BaCa3Mg4Bi4H4 (I4mm)

This crystal was modelled from BaMgAsH (P4/nmm; itself a constructed crystal) by replacing As by P, then replacing 75% of the Ba by Ca in an ordered pattern, then replacing P by Bi.

r2SCAN: meta-GGA DFT (VASP), gave the structure
PBEsol: plane-wave DFT (VASP), relaxed for itself
PET-OMAD-S: machine-learned potential, relaxed for itself

Computing times, on virtual CPUs of a shared AMD EPYC server
Method | k-points | One run
r2SCAN (VASP) | 4×4×4 | not given
PBEsol (VASP) | 4×4×4 | not given
TASK (GPAW) | 4×4×4 | 20 min on 8 CPUs
HSE06 (VASP) | 2×2×2 | not given
r2SCAN50 (VASP) | 2×2×2 | not given
PET-OMAD-S | n/a | under 1 s on 1 CPU
One run is the wall time to compute the 16-atom cell from scratch, at fixed geometry with those k-points, plus any analysis of its bands, orbitals and charges, which differs between methods.

Spin-orbit coupling is left out of the properties listed below, though the crystal holds Bi.

data_BaCa3Mg4Bi4H4
_symmetry_space_group_name_H-M 'I4mm'
_symmetry_Int_Tables_number 107
_cell_length_a 6.379
_cell_length_b 6.379
_cell_length_c 18.267
_cell_angle_alpha 90
_cell_angle_beta 90
_cell_angle_gamma 90
loop_
_atom_site_label
_atom_site_fract_x
_atom_site_fract_y
_atom_site_fract_z
H1 0.2342 0.2342 0.4958
Mg1 0.25 0.25 0.252
Bi1 0 0.5 0.1503
Bi2 0 0 0.3528
Bi3 0 0 0.8554
Ca1 0 0.5 0.442
Ca2 0 0 0.552
Ba1 0 0 0.0638

Property | Method and value
Band gap (eV) | r2SCAN gives 0.52, PBEsol gives 0.00
Formation energy (eV/atom) | r2SCAN gives −0.671, PBEsol gives −0.585, PET-OMAD-S gives −0.594
Volume per atom (Å³) | r2SCAN gives 23.23, PBEsol gives 22.35, PET-OMAD-S gives 22.41
Bulk modulus (GPa) | r2SCAN gives 37, PBEsol gives 38, PET-OMAD-S gives 36

In r2SCAN the valence edge is mainly Bi p. r2SCAN50 typically makes a semiconductor's gap 2.2 eV too wide. The hybrid r2SCAN50 in the program VASP disagrees on the band gap, giving 2.34 eV. TASK in the program GPAW disagrees on the band gap, giving 1.25 eV. mBJ in the program VASP has no result, as it failed a test of convergence.

At 0 K, PBEsol finds no imaginary vibration at the zone centre.